Relaxed structures from a DFT study of the reaction Si-O + H2 → Si-H + H-O of one molecule with one Si-O bond in organosilicate glass (SiCOH) with two methyl groups to three Si (modelled as Si27C18O45H54)

They can include metastable forms, forms that only their symmetry keeps from distorting, and reference structures, such as a clean host or a free molecule. Many lattices were held, and may come from another functional. Learned potentials proposed many of the starting structures, and made any amorphous part.

A cell of the film with the gas or its products, at a minimum along the reaction's path (18 C, 56 H, 45 O and 27 Si atoms), relaxed in r2SCAN+rVV10:
146
Lattice="12.1381 -0.1756 0.0355 -0.1779 12.2876 0.3125 0.0369 0.3095 12.2571" pbc="T T T"
H 10.878 5.078 0.302
C 4.412 10.579 0.532
H 3.943 9.59 0.614
H 9.26 3.149 0.665
O 1.928 11.864 0.67
C 9.834 2.239 0.849
H 5.421 10.519 0.949
O 4.181 1.041 1.002
H 9.129 1.421 1.037
Si 10.673 9.335 0.981
O 7.117 4.575 1.23
Si 5.574 1.794 1.284
C 11.369 5.165 1.275
O 4.593 6.74 1.275
H 8.623 10.625 1.347
O 11.732 10.55 1.264
H 12.039 4.307 1.378
Si 0.157 6.91 1.42
H 8.308 8.883 1.365
Si 3.369 11.826 1.39
O 11.254 7.969 1.622
C 9.014 9.659 1.68
O 6.681 0.711 1.785
H 10.411 2.391 1.767
H 10.596 5.095 2.048
O 5.436 2.952 2.42
Si 6.503 4.173 2.703
O 1.063 6.791 2.76
H 9.024 9.668 2.773
Si 4.91 6.771 2.852
O 3.182 11.501 2.973
O 5.831 8.069 3.175
O 6.451 10.629 3.195
O 8.671 -0.027 3.331
O 5.696 5.44 3.312
O 2.187 9.104 3.336
H 8.444 2.861 3.442
Si 6.894 12.174 3.43
H 11.493 11.851 3.56
O 3.535 6.849 3.691
Si 2.075 7.538 3.758
H 0.535 1.477 3.921
C 7.839 3.677 3.85
H 2.183 2.096 4.104
H 8.501 4.527 4.051
Si 5.881 9.399 4.084
Si 2.962 10.331 4.058
H 10.964 10.281 4.141
H 0.807 3.196 4.266
H 10.82 6.096 4.328
O 6.321 0.484 4.418
C 11.075 11.333 4.426
C 1.156 2.179 4.48
O 4.395 9.782 4.596
H 7.428 3.337 4.805
H 10.69 7.798 4.784
Si 9.456 12.011 4.948
C 10.824 6.785 5.178
H 11.807 11.366 5.239
O 1.522 7.438 5.264
O 2.141 10.859 5.337
O 9.736 1.155 5.402
O 6.834 9.175 5.368
H 9.961 6.552 5.81
O 4.206 0.135 5.927
O 8.74 10.924 5.925
Si 5.806 0.317 5.96
H 10.098 4.17 5.994
Si 0.257 6.837 6.094
Si 1.126 1.898 6.302
O 0.597 5.281 6.445
Si 7.448 10.154 6.532
H 5.705 2.685 6.557
O 1.741 0.466 6.749
Si 2.671 11.642 6.679
Si 10.168 1.867 6.805
H 3.776 5.517 6.768
C 9.682 3.639 6.854
H 8.601 3.798 6.873
O 6.317 11.267 6.918
C 6.192 1.795 6.968
O 11.771 1.756 6.974
O 1.997 3.088 7
H 7.264 1.973 7.066
Si 1.633 4.588 7.506
O 0.158 7.708 7.455
H 8.729 8.434 7.63
C 3.171 5.586 7.679
H 10.115 4.087 7.756
H 3.718 9.743 7.808
H 2.937 6.64 7.855
O 9.432 1.061 8.009
H 5.79 1.633 7.975
C 7.926 9.105 7.953
C 2.962 10.49 8.074
H 7.079 8.491 8.274
H 2.042 9.97 8.35
H 3.78 5.236 8.518
H 8.293 9.681 8.806
H 5.655 3.583 8.943
O 0.803 4.474 8.906
Si -0.063 7.913 9.04
H 3.312 11.035 8.958
H 9.723 7.015 9.19
O 11.839 9.338 9.287
Si 9.448 0.376 9.473
H 5.289 3.913 9.499
H 10.828 5.691 9.611
H 6.989 11.763 9.551
C 10.649 6.766 9.718
O 10.142 11.289 9.69
O 1.317 7.493 9.796
H 7.597 5.065 9.858
H 1.948 1.721 9.965
H 3.246 2.922 9.975
H 7.187 0.936 10.247
H 6.359 7.81 10.25
C 7.549 12.297 10.326
H 8.328 3.562 10.436
Si 1.086 3.971 10.428
Si 11.259 10.358 10.383
O 10.156 1.382 10.527
C 2.323 2.615 10.478
C 7.953 4.543 10.749
H 10.485 6.991 10.778
O 0.306 11.458 10.982
O 11.79 3.36 11.102
H 8.8 5.107 11.15
Si 1.899 6.858 11.16
O 3.487 7.145 11.182
H 7.55 11.681 11.233
O 1.623 5.269 11.258
C 6.21 7.964 11.323
H 2.579 2.344 11.506
H 5.975 9.019 11.484
O 5.315 5.295 11.647
O 10.595 9.507 11.606
Si 10.988 2.09 11.723
H 4.524 11.131 11.723
H 7.162 7.747 11.822
Si 4.886 6.846 11.939
Si 6.622 4.384 12.012
O 6.141 2.823 12.18
O 12.092 1.047 12.307
O 1.173 7.569 12.421
Si 0.433 12.047 12.499

A cell of the film with the gas or its products, at a minimum along the reaction's path (18 C, 56 H, 45 O and 27 Si atoms), relaxed in r2SCAN+rVV10:
146
Lattice="12.1381 -0.1756 0.0355 -0.1779 12.2876 0.3125 0.0369 0.3095 12.2571" pbc="T T T"
H 10.355 5.497 0.276
Si 0.192 11.753 0.399
H 9.299 3.147 0.487
C 9.908 2.253 0.645
H 9.239 1.385 0.706
O 6.764 4.25 0.77
Si 10.289 9.473 0.756
O 5.267 7.235 1.026
H 8.068 8.487 0.987
C 3.738 10.199 0.965
H 7.95 10.255 0.977
O 11.008 10.905 1.108
O 3.944 0.725 1.151
H 11.547 4.573 1.187
C 10.949 5.487 1.195
H 3.17 9.289 1.177
Si 5.391 1.41 1.325
Si 12.022 6.966 1.333
C 8.552 9.411 1.323
H 4.776 10.044 1.274
O 1.439 11.732 1.405
O 11.123 8.303 1.506
H 10.397 2.352 1.621
Si 2.995 11.623 1.831
O 6.464 0.374 1.944
H 10.255 5.441 2.042
O 5.268 2.724 2.276
Si 6.257 4.035 2.32
H 8.523 9.416 2.416
Si 4.965 6.842 2.558
O 0.814 6.979 2.616
O 5.386 5.308 2.808
O 3.405 7.014 2.942
H 8.275 2.897 3.153
C 7.662 3.748 3.465
H 8.306 4.63 3.541
Si 2.001 7.525 3.549
O 5.853 7.793 3.528
O 6.329 10.381 3.478
O 3.111 11.465 3.451
O 1.957 9.148 3.588
H 11.551 11.68 3.598
Si 6.813 11.924 3.585
O 8.43 11.99 3.613
H 10.915 10.066 3.877
H 1.126 0.954 4.047
H 1.148 2.727 4.137
H 2.648 1.805 4.327
C 11.052 11.05 4.339
H 10.936 6.073 4.432
Si 5.791 9.155 4.387
Si 2.866 10.197 4.428
H 7.278 3.529 4.467
O 6.398 0.334 4.607
C 1.577 1.809 4.557
H 10.92 7.794 4.844
O 4.263 9.467 4.816
Si 9.453 11.764 4.877
O 1.775 7.016 5.064
H 11.721 10.924 5.198
O 9.819 0.931 5.265
C 11.031 6.785 5.256
H 10.181 3.977 5.551
O 6.713 9.022 5.704
O 2.147 10.648 5.796
O 8.731 10.731 5.91
H 10.205 6.612 5.954
Si 0.513 6.786 6.079
Si 5.885 0.214 6.154
Si 1.298 1.763 6.377
H 8.678 3.649 6.429
O 4.116 12.227 6.431
C 9.764 3.523 6.455
Si 10.266 1.761 6.589
H 5.777 2.626 6.563
H 3.85 5.503 6.611
O 0.704 5.277 6.652
Si 7.499 10.049 6.716
O 11.865 1.657 6.793
Si 2.769 11.534 7.032
O 1.882 0.411 7.074
C 6.207 1.764 7.085
O 2.059 3.026 7.062
H 7.274 1.929 7.247
O 6.457 11.225 7.167
H 10.157 4.077 7.315
O 0.592 7.862 7.307
Si 1.815 4.536 7.591
C 3.43 5.424 7.619
H 8.941 8.434 7.737
O 9.536 1.066 7.87
H 3.326 6.436 8.024
H 5.723 1.697 8.068
C 8.145 9.077 8.125
H 4.156 4.882 8.239
H 3.764 9.645 8.217
C 3.172 10.52 8.506
H 7.38 8.438 8.573
H 10.049 6.906 8.7
Si 0.205 7.995 8.882
H 8.582 9.706 8.906
H 2.279 10.175 9.03
O 1.126 4.488 9.06
O -0.089 9.571 9.222
H 3.766 11.115 9.21
Si 9.818 0.576 9.386
H 7.098 3.45 9.391
H 11.18 5.71 9.357
C 10.898 6.768 9.375
O 10.664 11.595 9.638
O 1.526 7.547 9.721
H 7.526 11.626 9.893
H 7.759 4.918 10.128
H 5.501 9.566 10.094
H 2.122 1.844 10.235
O 10.515 1.813 10.193
H 3.511 2.933 10.186
H 7.564 0.944 10.31
C 7.524 3.864 10.312
H 10.554 7.023 10.383
Si 11.464 10.402 10.369
H 8.454 3.327 10.518
C 8.055 12.375 10.493
Si 1.421 4.135 10.613
C 2.58 2.714 10.72
H 5.143 5.757 10.722
O 5.643 6.587 10.755
H 6.95 8.967 10.899
C 5.907 9.261 11.065
Si 1.966 7.102 11.21
O 12.11 3.621 11.325
H 4.976 4.247 11.27
O 2.035 5.48 11.32
O 0.509 11.228 11.27
O 10.456 9.6 11.381
O 3.4 7.757 11.524
H 8.227 11.947 11.487
Si 11.206 2.293 11.587
H 2.831 2.435 11.747
Si 6.313 3.744 11.687
Si 5.02 7.773 11.692
H 5.906 10.125 11.725
O 0.103 1.315 12.029
O 6.014 2.191 12.139
H 3.744 10.66 12.139
O 0.875 7.672 12.256

A cell of the film after the reaction (18 C, 56 H, 45 O and 27 Si atoms), relaxed in r2SCAN+rVV10:
146
Lattice="12.1381 -0.1756 0.0355 -0.1779 12.2876 0.3125 0.0369 0.3095 12.2571" pbc="T T T"
O 4.173 5 0.161
H 4.416 9.472 0.321
C 4.853 10.472 0.328
O 2.273 11.565 0.381
H 10.169 5.484 0.544
O 4.444 0.89 0.739
O 6.994 4.567 0.783
H 5.815 10.422 0.846
H 11.606 4.538 0.945
Si 10.683 9.586 0.879
H 9.619 2.744 1.059
O 11.942 10.607 1.119
Si 3.7 11.646 1.135
Si 5.833 1.576 1.194
C 10.449 2.043 1.178
O 4.81 7.307 1.243
H 8.285 9.522 1.197
H 8.843 11.205 1.156
C 10.979 5.37 1.272
Si 11.976 6.902 1.375
C 9.085 10.2 1.516
H 10.04 1.109 1.581
O 11.022 8.189 1.638
O 6.76 0.478 1.942
H 11.137 2.453 1.924
O 5.568 2.839 2.175
H 10.525 5.101 2.23
Si 6.471 4.202 2.301
O 0.953 6.927 2.512
H 9.077 10.223 2.606
O 3.484 11.351 2.721
Si 4.907 6.849 2.79
O 5.559 5.388 2.916
H 8.553 3.127 3.105
O 2.15 9.155 3.235
O 3.43 6.831 3.45
C 7.876 3.914 3.454
O 6.545 10.466 3.499
H 8.455 4.831 3.608
Si 1.997 7.573 3.558
O 5.86 7.908 3.563
Si 6.909 12.043 3.654
Si 3.005 10.364 3.896
H 11.476 11.66 3.934
H 1.742 2.04 3.967
O 8.49 12.195 3.957
H 0.026 1.62 4.067
H 0.548 3.295 4.338
H 10.786 5.869 4.312
H 7.485 3.601 4.428
Si 5.831 9.301 4.371
H 10.833 10.101 4.443
C 0.809 2.244 4.505
O 6.244 0.414 4.552
H 10.653 7.61 4.579
O 4.296 9.73 4.654
C 11 11.135 4.767
O 2.159 11.157 5.01
C 10.795 6.647 5.08
O 1.459 7.389 5.062
Si 9.4 11.873 5.28
H 11.712 11.105 5.596
H 9.989 4.024 5.709
H 9.94 6.478 5.741
O 9.703 0.992 5.763
O 6.594 9.136 5.783
Si 0.246 6.809 5.973
O 4.128 0.226 6.081
Si 5.73 0.386 6.104
O 8.614 10.792 6.208
Si 1.011 1.938 6.313
O 0.64 5.298 6.437
H 5.774 2.807 6.45
Si 2.559 11.691 6.512
O 1.593 0.461 6.639
H 3.739 5.616 6.61
C 9.627 3.691 6.686
H 8.543 3.829 6.712
O 2.004 3.078 6.935
Si 7.272 10.163 6.867
C 6.149 1.934 6.994
Si 10.141 1.955 6.995
H 7.224 2.039 7.147
O 11.749 1.876 7.165
O 6.221 11.378 7.161
O 0.151 7.772 7.275
H 10.078 4.337 7.447
Si 1.692 4.583 7.464
H 3.605 9.734 7.516
C 3.265 5.533 7.594
H 1.841 9.618 7.566
C 2.685 10.299 7.698
H 5.671 1.927 7.981
H 3.082 6.546 7.97
H 8.177 8.283 8.079
H 3.974 5.038 8.267
O 9.443 1.436 8.367
C 7.67 9.207 8.373
H 2.684 10.646 8.736
H 9.725 6.872 8.817
O 0.907 4.491 8.895
Si 12.014 7.768 8.893
H 6.758 8.927 8.905
O 11.752 9.35 9.14
H 8.324 9.754 9.056
H 10.858 5.688 9.488
C 10.594 6.75 9.471
O 10.295 11.454 9.544
O 1.244 7.517 9.642
H 7.117 11.876 9.613
Si 9.557 0.453 9.65
H 8.57 3.41 9.887
H 5.756 6.831 9.943
H 2.354 1.941 9.974
H 3.495 3.289 10.095
H 8.514 5.137 10.226
Si 11.32 10.424 10.249
Si 1.193 4.049 10.428
C 2.587 2.854 10.533
H 10.293 7.05 10.481
C 7.699 12.211 10.478
H 7.34 0.749 10.643
C 8.531 4.148 10.697
H 5.868 4.356 10.77
H 5.953 8.344 10.848
O 0.476 11.395 10.805
O 10.31 1.225 10.865
C 5.904 7.253 10.941
O 11.942 3.324 11.113
Si 1.657 7.038 11.122
H 7.749 11.386 11.197
H 9.456 4.076 11.272
O 1.61 5.411 11.253
H 6.867 6.917 11.334
O 3.157 7.529 11.443
O 10.598 9.68 11.51
H 5.067 11.087 11.548
H 2.819 2.562 11.561
Si 6.976 3.967 11.661
Si 11.341 1.994 11.847
O 0.489 1.219 12.105
H 3.338 4.987 12.143
Si 4.515 6.882 12.083
O 6.692 2.42 12.154
O 0.63 7.681 12.183
Si 0.751 11.961 12.31

A cell of the film after the gas was taken out (18 C, 54 H, 45 O and 27 Si atoms), relaxed in r2SCAN+rVV10:
144
Lattice="12.1381 -0.1756 0.0355 -0.1779 12.2876 0.3125 0.0369 0.3095 12.2571" pbc="T T T"
O 1.096 7.298 0.201
H 10.809 5.128 0.335
C 4.436 10.623 0.54
H 9.269 3.148 0.647
H 3.982 9.625 0.581
O 1.923 11.836 0.673
C 9.824 2.225 0.829
H 9.101 1.418 0.989
Si 10.656 9.321 1.008
H 5.44 10.564 0.968
O 4.124 1.058 1.074
O 7.112 4.559 1.11
O 4.657 6.829 1.235
Si 5.524 1.815 1.296
C 11.332 5.179 1.294
O 11.723 10.531 1.278
H 8.621 10.647 1.343
H 11.995 4.313 1.352
H 8.275 8.91 1.352
Si 3.353 11.825 1.415
Si 0.131 6.916 1.459
O 11.224 7.969 1.691
C 8.989 9.673 1.681
O 6.649 0.753 1.805
H 10.381 2.354 1.763
H 10.581 5.094 2.087
O 5.431 3.01 2.397
Si 6.54 4.208 2.617
O 1.06 6.77 2.782
Si 4.957 6.82 2.814
H 8.98 9.68 2.773
O 3.151 11.477 2.988
O 5.778 5.499 3.232
O 5.849 8.121 3.19
O 6.422 10.687 3.244
O 8.65 0.026 3.336
H 8.475 2.871 3.336
O 2.167 9.083 3.371
H 11.475 11.875 3.526
Si 6.869 12.232 3.46
O 3.568 6.844 3.635
C 7.897 3.708 3.739
Si 2.1 7.508 3.762
H 8.581 4.547 3.91
H 0.647 1.394 3.969
Si 5.869 9.438 4.118
Si 2.937 10.318 4.083
H 10.931 10.302 4.088
H 2.267 2.066 4.192
H 0.855 3.127 4.294
H 10.888 5.969 4.384
C 11.058 11.348 4.387
O 6.312 0.557 4.452
C 1.227 2.124 4.535
O 4.372 9.779 4.625
H 7.499 3.397 4.709
H 10.794 7.701 4.725
Si 9.454 12.041 4.935
C 10.903 6.713 5.186
H 11.796 11.359 5.196
O 1.603 7.365 5.284
O 9.765 1.177 5.396
O 6.813 9.221 5.408
O 2.123 10.865 5.358
H 10.032 6.542 5.827
O 8.739 10.956 5.914
O 4.198 0.134 5.953
Si 5.792 0.372 5.993
H 10.138 4.17 6.045
Si 0.327 6.796 6.122
Si 1.153 1.862 6.358
H 5.709 2.759 6.527
O 0.667 5.255 6.524
Si 7.451 10.209 6.553
Si 2.676 11.617 6.708
O 1.744 0.424 6.826
Si 10.184 1.858 6.817
H 3.796 5.543 6.794
C 9.692 3.627 6.883
H 8.61 3.781 6.858
O 6.338 11.338 6.946
O 11.787 1.748 7
C 6.143 1.869 6.996
H 7.214 2.022 7.144
O 2.031 3.04 7.065
O 0.208 7.713 7.452
Si 1.699 4.545 7.576
H 8.754 8.51 7.654
H 3.717 9.667 7.743
H 10.085 4.067 7.807
C 3.266 5.498 7.751
O 9.439 1.022 7.995
H 5.681 1.759 7.984
C 7.94 9.169 7.976
H 3.069 6.525 8.078
C 2.993 10.424 8.062
H 7.102 8.544 8.295
H 2.069 9.917 8.355
H 3.93 5.032 8.488
H 8.299 9.749 8.83
H 3.391 10.93 8.949
O 0.875 4.45 8.977
H 9.732 6.904 9.005
Si 12.05 7.725 9.064
O 11.781 9.319 9.282
Si 9.454 0.391 9.485
H 7.204 4.209 9.606
H 10.842 5.654 9.599
C 10.611 6.724 9.633
H 6.989 11.79 9.619
O 1.266 7.494 9.832
O 10.113 11.28 9.753
H 2.114 1.777 10.044
H 6.313 7.726 10.13
H 7.198 1.017 10.228
H 3.365 3.024 10.205
H 8.137 5.453 10.447
Si 11.236 10.328 10.406
C 7.552 12.363 10.362
O 10.196 1.425 10.487
Si 1.141 3.983 10.511
C 7.715 4.448 10.546
C 2.414 2.664 10.614
H 8.542 3.742 10.661
H 10.342 6.993 10.66
O 0.301 11.413 10.994
O 11.841 3.357 11.161
Si 1.867 6.897 11.202
O 3.447 7.219 11.2
C 6.196 7.937 11.197
O 1.628 5.304 11.332
H 5.978 9.002 11.312
H 7.548 11.801 11.303
H 2.596 2.365 11.649
O 5.217 5.302 11.629
O 10.594 9.462 11.633
Si 11.008 2.084 11.725
H 7.157 7.734 11.684
H 4.556 11.213 11.741
Si 6.517 4.36 11.934
Si 4.866 6.878 11.899
O 6.031 2.807 12.152
O 12.083 1.014 12.306
Si 0.428 12.015 12.505

A cell of the film with the gas or its products, at a minimum along the reaction's path (18 C, 56 H, 45 O and 27 Si atoms), relaxed in r2SCAN+rVV10:
146
Lattice="12.1381 -0.1756 0.0355 -0.1779 12.2876 0.3125 0.0369 0.3095 12.2571" pbc="T T T"
O 12.008 0.744 0.081
O 1.116 7.269 0.223
H 10.819 5.116 0.369
C 4.378 10.594 0.503
H 3.901 9.608 0.574
H 9.239 3.176 0.718
O 1.901 11.896 0.688
C 9.786 2.248 0.894
H 5.387 10.518 0.916
O 4.17 1.05 1.007
Si 10.662 9.34 1.01
H 9.059 1.449 1.073
O 7.109 4.579 1.208
Si 5.571 1.79 1.281
C 11.336 5.183 1.33
O 4.558 6.761 1.289
O 11.722 10.555 1.288
H 12.002 4.319 1.402
H 8.29 8.9 1.368
H 8.615 10.64 1.35
Si 3.351 11.837 1.386
Si 0.135 6.922 1.477
O 11.235 7.983 1.677
C 8.998 9.672 1.689
O 6.678 0.696 1.761
H 10.367 2.376 1.813
H 10.583 5.105 2.121
O 5.456 2.944 2.422
Si 6.508 4.181 2.688
O 1.043 6.802 2.817
H 8.996 9.682 2.782
Si 4.893 6.771 2.862
O 3.186 11.496 2.967
O 5.823 8.06 3.19
O 6.452 10.61 3.169
O 8.647 -0.023 3.343
O 5.68 5.434 3.297
O 2.179 9.112 3.382
Si 6.876 12.159 3.412
H 8.444 2.875 3.458
H 11.485 11.958 3.542
O 3.527 6.851 3.717
C 7.857 3.718 3.834
Si 2.07 7.546 3.803
H 0.839 1.327 3.955
H 8.533 4.566 3.988
Si 5.883 9.398 4.084
Si 2.97 10.348 4.073
H 10.998 10.352 4.061
H 2.369 2.153 4.267
H 0.86 3.074 4.279
O 6.26 0.452 4.378
H 10.842 6.059 4.37
C 11.086 11.393 4.388
C 1.31 2.111 4.55
O 4.404 9.797 4.607
H 7.452 3.432 4.808
H 10.71 7.767 4.808
Si 9.456 12.016 4.942
C 10.843 6.758 5.212
H 11.819 11.409 5.201
O 1.536 7.444 5.316
O 2.171 10.915 5.349
O 9.704 1.148 5.422
O 6.841 9.183 5.365
H 9.979 6.531 5.845
O 8.788 10.886 5.905
O 4.24 0.147 6.029
Si 5.837 0.331 5.952
H 10.163 4.142 5.993
Si 0.273 6.827 6.137
Si 1.169 1.849 6.368
H 5.689 2.693 6.534
O 0.635 5.277 6.49
Si 7.48 10.154 6.523
H 7.359 2.095 6.701
Si 2.71 11.623 6.729
Si 10.182 1.844 6.818
O 1.784 0.429 6.863
C 6.308 1.849 6.856
C 9.753 3.63 6.867
H 8.678 3.824 6.912
H 3.776 5.5 6.881
O 6.38 11.297 6.907
O 11.783 1.68 6.958
O 1.98 3.061 7.097
O 0.146 7.699 7.494
Si 1.625 4.568 7.582
H 8.655 8.356 7.619
H 3.75 9.652 7.721
H 10.221 4.072 7.755
C 3.181 5.53 7.801
H 6.155 1.706 7.928
O 9.441 1.06 8.033
H 2.967 6.579 8.034
C 7.93 9.106 7.953
C 3.001 10.381 8.046
H 7.05 8.581 8.333
H 2.078 9.844 8.283
H 3.791 5.126 8.618
H 8.384 9.677 8.768
O 0.75 4.475 8.957
H 3.356 10.855 8.967
H 5.319 3.345 9.115
Si 12.038 7.749 9.108
H 9.68 7.043 9.199
O 11.811 9.353 9.303
Si 9.416 0.382 9.499
H 6.969 11.749 9.545
H 10.772 5.712 9.632
H 7.402 4.712 9.713
C 10.599 6.788 9.737
O 10.103 11.289 9.741
H 5.3 3.058 9.8
O 1.265 7.504 9.851
H 1.876 1.723 10.044
H 3.169 2.925 10.038
H 7.136 0.947 10.206
H 6.339 7.765 10.256
C 7.507 12.307 10.319
Si 11.238 10.365 10.411
C 2.251 2.621 10.548
Si 1.022 3.981 10.485
O 10.102 1.389 10.569
H 8.496 3.67 10.631
C 7.861 4.559 10.694
H 10.429 7.015 10.795
H 8.508 5.418 10.897
O 0.281 11.474 11.004
O 11.722 3.377 11.15
Si 1.856 6.866 11.208
O 3.443 7.147 11.203
H 7.492 11.714 11.241
O 1.565 5.279 11.308
C 6.175 7.955 11.321
H 5.937 9.014 11.446
H 2.511 2.362 11.578
O 10.599 9.496 11.636
O 5.262 5.295 11.673
H 4.488 11.16 11.698
Si 10.935 2.095 11.766
H 7.121 7.756 11.84
Si 6.581 4.392 12.001
Si 4.846 6.851 11.954
O 6.12 2.825 12.173
Si 0.406 12.062 12.522

A cell of the film with the gas or its products, at a minimum along the reaction's path (18 C, 56 H, 45 O and 27 Si atoms), relaxed in r2SCAN+rVV10:
146
Lattice="12.1381 -0.1756 0.0355 -0.1779 12.2876 0.3125 0.0369 0.3095 12.2571" pbc="T T T"
H 9.177 2.982 0.288
H 10.261 5.507 0.304
Si 0.141 11.674 0.403
C 9.856 2.165 0.553
H 9.258 1.255 0.685
O 6.922 4.533 0.674
Si 10.204 9.426 0.75
H 7.844 10.185 0.825
H 7.988 8.429 1.01
C 3.819 10.354 0.953
H 11.536 4.575 1.088
O 5.258 7.384 1.127
H 3.377 9.364 1.105
O 10.915 10.869 1.072
C 10.915 5.468 1.181
H 4.88 10.307 1.218
Si 5.238 1.361 1.271
Si 11.95 6.974 1.338
C 8.449 9.389 1.268
O 3.721 0.811 1.399
O 1.356 11.588 1.447
H 10.303 2.406 1.524
O 11.012 8.278 1.571
O 5.227 2.879 1.823
Si 2.908 11.614 1.92
O 6.299 0.462 2.091
Si 6.283 4.088 2.111
H 10.275 5.356 2.064
H 8.385 9.495 2.355
Si 4.969 6.857 2.626
O 0.803 6.953 2.572
O 5.444 5.324 2.755
H 8.196 2.737 2.868
O 3.398 6.961 2.985
C 7.602 3.561 3.274
H 8.279 4.39 3.506
O 3.008 11.374 3.527
Si 1.97 7.441 3.561
O 5.829 7.785 3.637
O 6.233 10.412 3.565
H 11.487 11.574 3.565
O 8.328 12.023 3.637
O 1.902 9.056 3.685
Si 6.708 11.963 3.673
H 10.756 9.996 3.824
H 1.014 0.907 4.102
H 1.168 2.674 4.163
H 7.158 3.217 4.215
H 2.599 1.647 4.34
C 10.945 10.967 4.294
H 10.885 6.01 4.516
Si 5.741 9.162 4.473
Si 2.795 10.12 4.519
C 1.537 1.734 4.59
O 6.355 0.344 4.736
H 10.93 7.736 4.902
O 4.207 9.421 4.912
Si 9.395 11.764 4.859
O 1.735 6.846 5.041
O 9.87 0.922 5.226
H 11.601 10.796 5.157
C 11.015 6.73 5.329
H 10.146 3.962 5.6
O 6.679 9.042 5.781
O 2.083 10.585 5.887
O 8.669 10.782 5.935
H 10.194 6.593 6.04
Si 0.513 6.705 6.114
Si 5.827 0.191 6.274
H 8.595 3.548 6.347
Si 1.276 1.729 6.412
C 9.68 3.473 6.46
O 4.065 12.164 6.515
Si 10.25 1.73 6.584
H 3.859 5.432 6.569
H 5.689 2.599 6.704
O 11.847 1.69 6.83
O 0.686 5.22 6.752
Si 7.481 10.07 6.775
O 1.824 0.372 7.13
O 2.081 2.979 7.074
Si 2.708 11.484 7.113
C 6.116 1.736 7.226
O 0.674 7.833 7.291
O 6.425 11.212 7.278
H 7.18 1.91 7.402
H 9.979 4.027 7.357
Si 1.854 4.483 7.628
C 3.455 5.394 7.586
H 9.075 8.558 7.734
O 9.522 0.974 7.83
H 3.331 6.422 7.944
C 8.214 9.097 8.144
H 5.621 1.665 8.202
H 4.193 4.901 8.229
H 3.545 9.526 8.312
H 7.514 8.364 8.551
C 3.11 10.489 8.602
H 10.086 6.916 8.757
Si 0.259 7.956 8.86
H 8.579 9.725 8.961
O 1.251 4.418 9.129
H 11.25 5.625 9.123
O 12.024 9.332 9.249
H 2.237 10.294 9.227
H 3.85 11.021 9.211
C 10.993 6.672 9.315
Si 9.8 0.504 9.355
H 7.817 5.821 9.394
O 10.6 11.487 9.632
O 1.571 7.549 9.739
H 5.509 8.862 9.805
H 7.453 11.65 9.918
O 10.556 1.721 10.133
H 7.582 0.998 10.28
H 2.526 1.958 10.449
H 10.754 6.775 10.378
Si 11.418 10.313 10.373
H 8.874 4.947 10.508
C 8.049 5.666 10.454
C 8.026 12.392 10.485
H 3.673 3.311 10.644
Si 1.419 4.137 10.709
H 6.072 3.807 10.756
H 8.407 6.619 10.859
H 6.882 8.739 10.915
C 5.799 8.895 10.86
C 2.727 2.881 11.002
H 5.591 9.899 11.235
H 5.274 2.032 11.326
O 12.088 3.538 11.306
O 5.328 6.12 11.25
Si 1.872 7.129 11.27
O 0.457 11.148 11.276
Si 6.565 5.063 11.36
O 1.849 5.523 11.447
O 10.417 9.499 11.384
Si 11.199 2.201 11.547
H 8.184 12 11.496
O 3.305 7.727 11.676
Si 4.911 7.594 11.807
O 0.114 1.248 12.025
O 5.788 1.555 11.989
H 2.824 2.637 12.063
H 3.767 10.892 12.142
O 0.739 7.772 12.229
